Relaxed structures from a DFT study of (N,N'-diisopropylacetamidinato)copper dimer adsorbed on α-cristobalite SiO2(101) with 4.9 single silanols per nm²

They can include metastable forms and reference structures, such as a clean host or a free molecule. Learned potentials proposed many of the starting structures, and made any amorphous part.

A slab (C16Cu2H50N4O64Si32), relaxed in r2SCAN+rVV10 with the first 40 atoms held:
168
Lattice="12.8567 0 0 -2.0524 12.6918 0 0 0 32" pbc="T T F"
H 7.08 2.814 5
H 3.353 5.987 5
H -0.375 9.16 5
H 8.755 12.333 5
H 1.73 0.184 5.474
H 10.859 3.357 5.474
H 7.132 6.53 5.474
H 3.405 9.703 5.474
O 5.86 1.102 6.332
O 2.133 4.275 6.332
O 11.262 7.448 6.332
O 7.535 10.621 6.332
Si 6.589 2.542 6.355
Si 2.862 5.715 6.355
Si -0.866 8.888 6.355
Si 8.264 12.061 6.355
Si 2.254 0.294 6.843
O 9.267 0.518 6.773
Si 11.383 3.467 6.843
O 5.539 3.691 6.773
Si 7.656 6.64 6.843
O 1.812 6.864 6.773
Si 3.929 9.813 6.843
O 10.941 10.037 6.773
O 0 2.816 6.898
O 9.129 5.989 6.898
O 5.402 9.162 6.898
O 1.675 12.335 6.898
Si 5.232 0.017 7.345
O 2.383 1.84 7.29
Si 1.505 3.19 7.345
O 11.512 5.013 7.29
Si 10.634 6.363 7.345
O 7.785 8.186 7.29
Si 6.907 9.536 7.345
O 4.058 11.358 7.29
O 7.806 2.577 7.414
O 4.078 5.75 7.414
O 0.351 8.923 7.414
O 9.48 12.096 7.414
Si 1.645 8.067 7.848
Si 10.775 11.238 7.846
Si 9.107 1.719 7.855
O 10.409 2.675 7.864
Si 5.376 4.894 7.862
O 6.684 5.842 7.864
O 2.955 9.013 7.867
O -0.773 12.187 7.866
O 5.283 0.634 8.834
O 1.542 3.823 8.828
O 10.669 6.991 8.828
O 6.962 10.146 8.836
O 1.388 7.512 9.342
O 10.523 10.669 9.334
O 8.932 1.157 9.36
O 5.173 4.371 9.383
O 0.127 2.092 10.209
O 9.222 5.295 10.223
O 5.541 8.445 10.242
O 1.805 11.619 10.229
Si 4.644 0.342 10.283
Si 0.883 3.524 10.263
Si 10.004 6.715 10.264
Si 6.318 9.868 10.287
O 3.614 1.544 10.618
O -0.166 4.696 10.624
O 8.981 7.91 10.612
O 5.293 11.073 10.608
Si 11.067 10.831 10.845
Si 9.403 1.346 10.9
Si 5.632 4.538 10.931
Si 1.9 7.665 10.866
O -0.319 10.184 10.944
O 3.379 7.037 10.979
O 10.886 0.754 11.139
O 7.117 3.943 11.137
O 9.487 2.908 11.314
O 2.011 9.205 11.348
Si 1.194 10.603 11.338
O -1.654 12.383 11.277
O 5.798 0.342 11.413
Si 12.443 1.083 11.363
O 2.04 3.529 11.396
Si 8.666 4.294 11.377
O 5.701 6.079 11.421
O 11.164 6.708 11.392
Si 4.885 7.481 11.37
O 7.472 9.872 11.421
O 8.369 0.538 11.836
Si 3.362 2.664 11.755
Si -0.381 5.838 11.752
O 0.896 6.825 11.818
Si 8.806 9.026 11.778
O 10.06 10.047 11.834
Si 5.081 12.182 11.772
O 4.613 3.682 11.86
O 4.975 8.333 12.74
O 1.292 11.394 12.745
O -0.165 1.79 12.819
O 8.858 5.023 12.829
H 0.76 1.792 13.109
H 3.3 0.98 13.208
O 3.017 1.905 13.162
H 9.764 5.046 13.166
O -0.701 5.128 13.186
H 8.489 7.354 13.203
O 8.694 8.296 13.223
H 4.965 10.479 13.19
O 4.914 11.446 13.202
H -0.434 4.206 13.275
H -0.298 8.968 13.282
H 3.132 6.102 13.395
H 4.499 8.095 13.579
H 1.255 10.88 13.589
H 5.66 1.031 14.113
H 11.35 8.168 14.28
C -0.495 8.58 14.282
C 2.752 5.97 14.409
H 1.796 6.494 14.48
H 0.208 7.766 14.477
H 2.563 4.903 14.555
H 7.587 10.029 14.6
H 6.841 11.61 14.849
H 6.325 6.806 14.948
H -0.578 12.615 15.018
H -1.111 10.429 15.098
C 5.841 1.226 15.17
H 6.019 2.296 15.301
H 4.662 5.921 15.318
N 3.971 7.926 15.291
Cu 2.453 9.058 15.265
C -0.369 9.662 15.341
N 0.986 10.251 15.308
C 7.385 10.802 15.343
H 6.75 0.686 15.453
C 3.729 6.475 15.456
H 3.794 1.354 15.664
H 7.288 8.045 15.72
C 5.16 8.421 15.738
H 8.341 11.192 15.702
C 1.153 11.534 15.712
C 6.354 7.498 15.789
Cu 3.865 10.91 15.831
N 2.372 12.034 15.812
C 4.655 0.781 16.016
N 5.278 9.699 16.037
C -0.067 12.388 15.959
H 2.233 0.631 16.449
C 6.563 10.252 16.504
H -0.781 11.862 16.59
H 6.366 6.904 16.706
C -0.674 9.088 16.723
H 11.171 8.677 16.76
C 3.214 6.191 16.865
H 0.033 8.284 16.946
H 3.065 5.119 17.019
H 2.257 6.699 17.018
H 7.131 9.467 17.011
H 5.765 12.178 17.086
C 4.882 1.077 17.495
H -0.574 9.841 17.507
C 6.291 11.333 17.541
H 3.91 6.558 17.621
H 5.084 2.138 17.655
H 5.736 0.502 17.862
H 7.232 11.706 17.951
H 4.012 0.794 18.092
H 5.677 10.951 18.358

A slab (C16Cu2H50N4O64Si32), relaxed in r2SCAN+rVV10 with the first 40 atoms held:
168
Lattice="12.8567 0 0 -2.0524 12.6918 0 0 0 32" pbc="T T F"
H 7.08 2.814 5
H 3.353 5.987 5
H -0.375 9.16 5
H 8.755 12.333 5
H 1.73 0.184 5.474
H 10.859 3.357 5.474
H 7.132 6.53 5.474
H 3.405 9.703 5.474
O 5.86 1.102 6.332
O 2.133 4.275 6.332
O 11.262 7.448 6.332
O 7.535 10.621 6.332
Si 6.589 2.542 6.355
Si 2.862 5.715 6.355
Si -0.866 8.888 6.355
Si 8.264 12.061 6.355
Si 2.254 0.294 6.843
O 9.267 0.518 6.773
Si 11.383 3.467 6.843
O 5.539 3.691 6.773
Si 7.656 6.64 6.843
O 1.812 6.864 6.773
Si 3.929 9.813 6.843
O 10.941 10.037 6.773
O 0 2.816 6.898
O 9.129 5.989 6.898
O 5.402 9.162 6.898
O 1.675 12.335 6.898
Si 5.232 0.017 7.345
O 2.383 1.84 7.29
Si 1.505 3.19 7.345
O 11.512 5.013 7.29
Si 10.634 6.363 7.345
O 7.785 8.186 7.29
Si 6.907 9.536 7.345
O 4.058 11.358 7.29
O 7.806 2.577 7.414
O 4.078 5.75 7.414
O 0.351 8.923 7.414
O 9.48 12.096 7.414
Si 1.645 8.068 7.847
Si 10.777 11.238 7.849
Si 9.106 1.718 7.855
O 10.409 2.675 7.864
Si 5.376 4.894 7.861
O 6.683 5.842 7.864
O 2.956 9.012 7.867
O -0.774 12.19 7.865
O 5.279 0.628 8.835
O 1.54 3.821 8.829
O 10.662 6.992 8.829
O 6.967 10.152 8.832
O 1.379 7.519 9.341
O 10.548 10.67 9.342
O 8.926 1.157 9.361
O 5.174 4.364 9.379
O 0.116 2.098 10.21
O 9.225 5.299 10.238
O 5.539 8.45 10.222
O 1.792 11.62 10.245
Si 4.636 0.341 10.283
Si 0.879 3.525 10.264
Si 10.003 6.721 10.27
Si 6.313 9.874 10.278
O 3.606 1.546 10.607
O -0.167 4.7 10.623
O 8.981 7.915 10.624
O 5.284 11.078 10.592
Si 9.395 1.341 10.902
Si 5.633 4.534 10.926
O 3.384 7.034 10.948
Si 1.905 7.664 10.86
Si 11.071 10.839 10.862
O -0.316 10.196 11.007
O 10.879 0.748 11.136
O 7.117 3.941 11.138
O 9.482 2.902 11.317
Si 4.888 7.48 11.346
O -1.654 12.395 11.285
O 5.792 0.348 11.411
Si 12.432 1.089 11.366
O 2.036 3.527 11.397
Si 8.666 4.291 11.384
O 5.703 6.078 11.408
O 11.171 6.72 11.392
O 2.018 9.201 11.356
O 7.461 9.879 11.419
Si 1.207 10.603 11.368
Si 3.36 2.663 11.749
O 8.362 0.529 11.838
Si -0.379 5.843 11.751
O 0.905 6.821 11.815
Si 8.797 9.038 11.783
O 10.046 10.063 11.838
Si 5.069 12.179 11.765
O 4.61 3.682 11.855
O 4.969 8.332 12.715
O -0.188 1.8 12.82
O 8.853 5.012 12.841
O 1.344 11.386 12.78
H 0.727 1.775 13.136
H 3.267 0.95 13.159
O 3.034 1.891 13.154
H 9.76 5.042 13.176
O -0.703 5.137 13.185
H 8.48 7.376 13.219
O 8.683 8.319 13.234
H 4.92 10.453 13.157
O 4.892 11.422 13.183
H -0.43 4.217 13.281
H 3.289 5.914 13.313
H 0.409 8.642 13.535
H 4.607 7.997 13.576
H 1.527 10.888 13.614
H 7.258 10.858 14.175
C 2.824 5.844 14.297
H 1.958 6.51 14.307
H -1.131 8.337 14.344
H 2.464 4.82 14.42
C -0.074 8.558 14.509
H 5.306 1.3 14.581
H -0.52 10.598 14.804
H 6.639 6.298 14.925
H 6.923 0.707 14.961
H 0.372 7.709 15.036
C 7.436 10.971 15.243
H 4.665 5.541 15.287
N 4.215 7.61 15.293
Cu 2.825 8.901 15.301
C 0.074 9.834 15.321
C 6.048 1.213 15.377
C 3.8 6.197 15.408
N 1.496 10.243 15.358
H 8.469 11.294 15.393
H 3.142 0.776 15.515
H 7.87 8.936 15.536
H -0.181 12.253 15.521
H 6.774 11.763 15.608
H 6.34 2.22 15.684
C 5.477 7.958 15.659
C 6.5 6.866 15.849
N 5.794 9.233 15.781
C 1.818 11.471 15.844
Cu 4.464 10.54 15.897
C 7.19 9.663 15.981
C 0.759 12.54 15.98
N 3.07 11.757 16.147
H 7.463 7.253 16.16
C 5.506 0.421 16.565
H 6.164 6.163 16.612
H 11.327 9.299 16.674
C -0.489 9.628 16.723
C 3.182 5.942 16.781
H 2.896 4.894 16.894
H 2.287 6.56 16.904
H 2.616 0.066 17.032
H 4.64 0.947 16.975
H 0.092 8.86 17.24
H -0.447 10.54 17.321
H 5.397 12.53 17.317
C 7.485 9.801 17.471
H 3.877 6.203 17.581
H 8.509 10.143 17.635
C 6.541 0.329 17.679
H 6.802 10.527 17.921
H 6.813 1.327 18.029
H 7.349 8.851 17.992
H 4.106 12.443 18.521

A slab (C16Cu2H50N4O64Si32), relaxed in r2SCAN+rVV10 with the first 40 atoms held:
168
Lattice="12.8567 0 0 -2.0524 12.6918 0 0 0 32" pbc="T T F"
H 7.08 2.814 5
H 3.353 5.987 5
H -0.375 9.16 5
H 8.755 12.333 5
H 1.73 0.184 5.474
H 10.859 3.357 5.474
H 7.132 6.53 5.474
H 3.405 9.703 5.474
O 5.86 1.102 6.332
O 2.133 4.275 6.332
O 11.262 7.448 6.332
O 7.535 10.621 6.332
Si 6.589 2.542 6.355
Si 2.862 5.715 6.355
Si -0.866 8.888 6.355
Si 8.264 12.061 6.355
Si 2.254 0.294 6.843
O 9.267 0.518 6.773
Si 11.383 3.467 6.843
O 5.539 3.691 6.773
Si 7.656 6.64 6.843
O 1.812 6.864 6.773
Si 3.929 9.813 6.843
O 10.941 10.037 6.773
O 0 2.816 6.898
O 9.129 5.989 6.898
O 5.402 9.162 6.898
O 1.675 12.335 6.898
Si 5.232 0.017 7.345
O 2.383 1.84 7.29
Si 1.505 3.19 7.345
O 11.512 5.013 7.29
Si 10.634 6.363 7.345
O 7.785 8.186 7.29
Si 6.907 9.536 7.345
O 4.058 11.358 7.29
O 7.806 2.577 7.414
O 4.078 5.75 7.414
O 0.351 8.923 7.414
O 9.48 12.096 7.414
Si 9.107 1.719 7.854
O 10.409 2.675 7.864
Si 5.376 4.894 7.86
O 6.683 5.843 7.864
Si 1.644 8.068 7.85
O 2.957 9.01 7.867
Si 10.778 11.238 7.85
O -0.774 12.191 7.864
O 5.267 0.615 8.844
O 1.538 3.831 8.822
O 10.654 6.993 8.829
O 6.974 10.147 8.831
O 1.366 7.536 9.349
O 10.565 10.67 9.345
O 8.927 1.157 9.358
O 5.175 4.36 9.376
O 0.111 2.103 10.197
O 9.214 5.304 10.236
O 5.534 8.445 10.225
Si 4.629 0.319 10.295
Si 0.872 3.531 10.254
Si 9.995 6.725 10.272
Si 6.306 9.871 10.268
O 1.788 11.596 10.259
O 3.601 1.522 10.633
O -0.175 4.704 10.614
O 8.976 7.92 10.633
O 5.275 11.079 10.556
Si 9.393 1.343 10.899
Si 5.628 4.527 10.925
O 3.37 7.029 10.933
Si 1.892 7.666 10.87
Si 11.067 10.848 10.873
O 10.877 0.756 11.139
O 7.114 3.943 11.146
O -0.323 10.21 11.058
O 9.476 2.904 11.314
Si 4.871 7.473 11.34
O -1.66 12.406 11.288
O 5.787 0.318 11.424
Si 12.431 1.101 11.362
O 2.036 3.535 11.377
Si 8.663 4.295 11.385
O 5.688 6.072 11.408
O 11.162 6.716 11.393
O 2.012 9.195 11.391
O 7.445 9.889 11.414
Si 1.206 10.598 11.405
Si 3.346 2.663 11.749
Si 5.08 12.158 11.749
O 8.359 0.523 11.827
O 4.611 3.665 11.848
Si -0.388 5.837 11.751
O 0.896 6.816 11.824
Si 8.778 9.049 11.785
O 10.024 10.077 11.834
O 4.927 8.314 12.718
O -0.182 1.827 12.808
O 8.859 5.015 12.841
O 1.332 11.403 12.809
H 0.736 1.807 13.117
H 3.216 5.763 13.13
H 4.986 10.399 13.119
O 2.971 1.937 13.166
H 9.766 5.033 13.175
O -0.712 5.118 13.179
H 8.479 7.391 13.23
O 8.626 8.344 13.238
O 4.935 11.368 13.153
H 3.285 1.026 13.256
H -0.446 4.194 13.262
H 4.515 7.949 13.544
H 1.803 11.082 13.6
H -0.232 8.133 13.663
H 5.273 0.462 14.015
H -1.19 9.571 14.013
C 2.934 5.495 14.148
H 2.769 4.416 14.181
H 10.989 7.976 14.337
H 1.986 5.993 14.368
C -0.95 8.566 14.364
H 6.631 6.563 14.689
H 4.941 5.448 14.824
H -0.384 12.065 15.012
C 5.4 0.664 15.078
H 6.309 11.616 15.133
H 5.404 1.745 15.229
C 3.998 5.89 15.159
N 4.112 7.362 15.212
H 6.377 0.268 15.364
Cu 2.504 8.312 15.426
H 3.354 0.499 15.601
H 0.481 6.588 15.604
C 5.277 7.922 15.624
C 6.508 7.052 15.658
N 0.951 9.305 15.731
H 7.415 9.483 15.709
Cu 3.792 10.3 15.74
N 2.18 11.266 15.653
C -0.334 8.59 15.756
C 0.998 10.63 15.783
C 4.293 0.026 15.904
H 7.412 7.609 15.869
N 5.326 9.219 15.883
C -0.259 11.457 15.912
H -1.151 10.853 16.021
C 6.517 11.343 16.168
C -0.128 7.18 16.291
C 6.588 9.834 16.336
H 6.408 6.261 16.403
H 11.765 6.675 16.392
H 3.608 4.239 16.512
C 3.655 5.33 16.539
H -1.02 9.085 16.451
H 7.464 11.797 16.467
H 5.729 11.759 16.805
H -0.199 12.137 16.761
H 2.681 5.71 16.859
H 4.39 5.628 17.289
H 0.363 7.198 17.265
C 4.513 0.301 17.39
H 4.543 1.374 17.591
H 3.413 12.555 17.705
C 6.857 9.483 17.798
H 6.933 8.406 17.953
H 1.675 12.547 18.003
H 7.785 9.945 18.143
H 6.037 9.853 18.417

A slab (C16Cu2H50N4O64Si32), relaxed in r2SCAN+rVV10 with the first 40 atoms held:
168
Lattice="12.8567 0 0 -2.0524 12.6918 0 0 0 32" pbc="T T F"
H 7.08 2.814 5
H 3.353 5.987 5
H -0.375 9.16 5
H 8.755 12.333 5
H 1.73 0.184 5.474
H 10.859 3.357 5.474
H 7.132 6.53 5.474
H 3.405 9.703 5.474
O 5.86 1.102 6.332
O 2.133 4.275 6.332
O 11.262 7.448 6.332
O 7.535 10.621 6.332
Si 6.589 2.542 6.355
Si 2.862 5.715 6.355
Si -0.866 8.888 6.355
Si 8.264 12.061 6.355
Si 2.254 0.294 6.843
O 9.267 0.518 6.773
Si 11.383 3.467 6.843
O 5.539 3.691 6.773
Si 7.656 6.64 6.843
O 1.812 6.864 6.773
Si 3.929 9.813 6.843
O 10.941 10.037 6.773
O 0 2.816 6.898
O 9.129 5.989 6.898
O 5.402 9.162 6.898
O 1.675 12.335 6.898
Si 5.232 0.017 7.345
O 2.383 1.84 7.29
Si 1.505 3.19 7.345
O 11.512 5.013 7.29
Si 10.634 6.363 7.345
O 7.785 8.186 7.29
Si 6.907 9.536 7.345
O 4.058 11.358 7.29
O 7.806 2.577 7.414
O 4.078 5.75 7.414
O 0.351 8.923 7.414
O 9.48 12.096 7.414
Si 1.647 8.067 7.848
Si 10.775 11.238 7.846
Si 9.107 1.719 7.855
O 10.409 2.675 7.864
Si 5.376 4.894 7.862
O 6.684 5.842 7.864
O 2.955 9.014 7.866
O -0.773 12.187 7.866
O 5.279 0.633 8.834
O 1.543 3.822 8.828
O 10.667 6.991 8.828
O 6.956 10.145 8.836
O 1.399 7.51 9.342
O 10.523 10.671 9.335
O 8.93 1.155 9.359
O 5.172 4.37 9.383
O 0.133 2.087 10.207
O 9.22 5.293 10.223
O 5.539 8.443 10.249
O 1.813 11.616 10.242
Si 4.645 0.342 10.286
Si 0.884 3.52 10.263
Si 10.002 6.712 10.264
Si 6.316 9.866 10.289
O 3.611 1.54 10.623
O -0.171 4.688 10.621
O 8.98 7.907 10.613
O 5.29 11.07 10.612
Si 11.069 10.831 10.846
Si 9.405 1.343 10.898
Si 5.633 4.535 10.931
Si 1.902 7.662 10.868
O -0.315 10.187 10.942
O 3.381 7.037 11.006
O 10.888 0.751 11.134
O 7.117 3.936 11.133
O 9.488 2.904 11.311
Si 1.197 10.6 11.347
O -1.652 12.382 11.283
O 5.804 0.353 11.411
Si 12.444 1.081 11.364
O 2.04 3.528 11.397
Si 8.665 4.29 11.376
O 5.706 6.075 11.422
O 11.162 6.704 11.392
Si 4.891 7.477 11.382
O 2.009 9.2 11.355
O 7.475 9.875 11.418
Si -0.384 5.83 11.75
O 8.375 0.531 11.837
Si 3.361 2.663 11.758
O 0.893 6.816 11.81
Si 8.807 9.027 11.776
O 10.063 10.044 11.834
Si 5.081 12.184 11.772
O 4.614 3.68 11.861
O 5.001 8.33 12.75
O -0.169 1.791 12.818
O 8.855 5.016 12.828
O 1.293 11.382 12.76
H 0.753 1.786 13.116
H 3.308 0.988 13.225
O 3.018 1.911 13.169
H 9.761 5.042 13.166
O -0.7 5.12 13.184
H 8.481 7.354 13.196
O 8.694 8.296 13.221
H 4.977 10.486 13.199
O 4.898 11.45 13.202
H -0.441 4.195 13.268
H -0.35 9.047 13.277
H 2.603 6.473 13.593
H 4.55 8.103 13.602
H 1.287 10.86 13.598
H 5.706 1.021 14.154
H 0.352 7.8 14.313
H 11.458 8.082 14.306
C -0.422 8.569 14.254
H 2.54 4.969 14.514
H 7.555 10.168 14.503
C 2.618 6.056 14.6
H 4.713 5.941 14.813
H 6.801 11.718 14.882
H 1.733 6.416 15.132
H -0.574 12.492 15.091
C 5.877 1.213 15.213
H -1.043 10.335 15.232
C 3.886 6.427 15.347
N 4.071 7.895 15.331
H 7.31 8.01 15.341
Cu 2.546 9.017 15.296
N 1.068 10.199 15.327
C 7.385 10.896 15.298
H 6.041 2.284 15.352
H 6.326 6.555 15.414
C -0.271 9.576 15.382
H 6.791 0.682 15.501
H 8.354 11.283 15.622
H 3.824 1.313 15.695
C 1.217 11.481 15.741
C 5.253 8.408 15.769
Cu 3.933 10.893 15.845
N 2.428 12.001 15.835
C 6.479 7.532 15.859
C 4.691 0.748 16.049
N 5.355 9.695 16.044
C -0.015 12.308 16.014
H 2.276 0.572 16.467
C 6.645 10.264 16.473
C -0.489 8.907 16.737
H -0.684 11.778 16.692
H 3.673 4.803 16.767
C 3.831 5.885 16.772
H 11.372 8.461 16.797
H 6.779 7.382 16.899
H 0.253 8.114 16.877
H 7.271 9.476 16.9
H 5.806 12.123 17.193
H 4.747 6.093 17.326
H 3 6.353 17.307
C 4.906 1.039 17.53
H -0.372 9.617 17.558
C 6.398 11.286 17.575
H 5.096 2.101 17.697
H 5.765 0.471 17.898
H 7.346 11.684 17.942
H 4.037 0.743 18.121
H 5.855 10.841 18.411

The free adsorbate (C16Cu2H34N4), relaxed in r2SCAN+rVV10:
56
C16Cu2H34N4
Cu -0.829 -0.823 -0.217
C 4.269 0.028 0.907
C 3.52 -0.044 -0.421
C 3.539 1.311 -1.117
N 2.132 -0.467 -0.225
C 1.798 -1.755 -0.139
C 2.851 -2.837 -0.136
N 0.514 -2.101 -0.03
C 0.122 -3.501 0.135
C -1.052 -3.584 1.105
C -0.248 -4.122 -1.21
H 5.297 0.37 0.765
H 4.294 -0.943 1.404
H 3.76 0.73 1.573
H 4.039 -0.744 -1.086
H 2.988 1.273 -2.058
H 3.071 2.07 -0.482
H 4.565 1.624 -1.321
H 2.933 -3.272 0.863
H 2.588 -3.645 -0.818
H 3.831 -2.466 -0.41
H 0.942 -4.079 0.572
H -0.789 -3.15 2.071
H -1.359 -4.621 1.255
H -1.907 -3.027 0.709
H -1.079 -3.566 -1.654
H -0.552 -5.165 -1.094
H 0.587 -4.08 -1.911
Cu 0.837 0.838 0.093
C -3.354 -0.955 -1.826
C -3.441 0.195 -0.831
C -4.345 -0.182 0.341
N -2.094 0.54 -0.373
C -1.793 1.765 0.061
C -2.855 2.831 0.19
N -0.538 2.056 0.408
C -0.191 3.372 0.945
C 0.337 4.283 -0.162
C 0.85 3.209 2.047
H -4.343 -1.196 -2.221
H -2.693 -0.702 -2.656
H -2.955 -1.85 -1.337
H -3.887 1.04 -1.368
H -4.446 0.643 1.048
H -3.909 -1.029 0.878
H -5.342 -0.466 -0.003
H -3.061 3.022 1.246
H -3.79 2.546 -0.278
H -2.525 3.771 -0.25
H -1.068 3.845 1.397
H -0.402 4.417 -0.953
H 0.608 5.266 0.231
H 1.226 3.834 -0.613
H 1.756 2.746 1.643
H 1.12 4.178 2.472
H 0.474 2.566 2.844
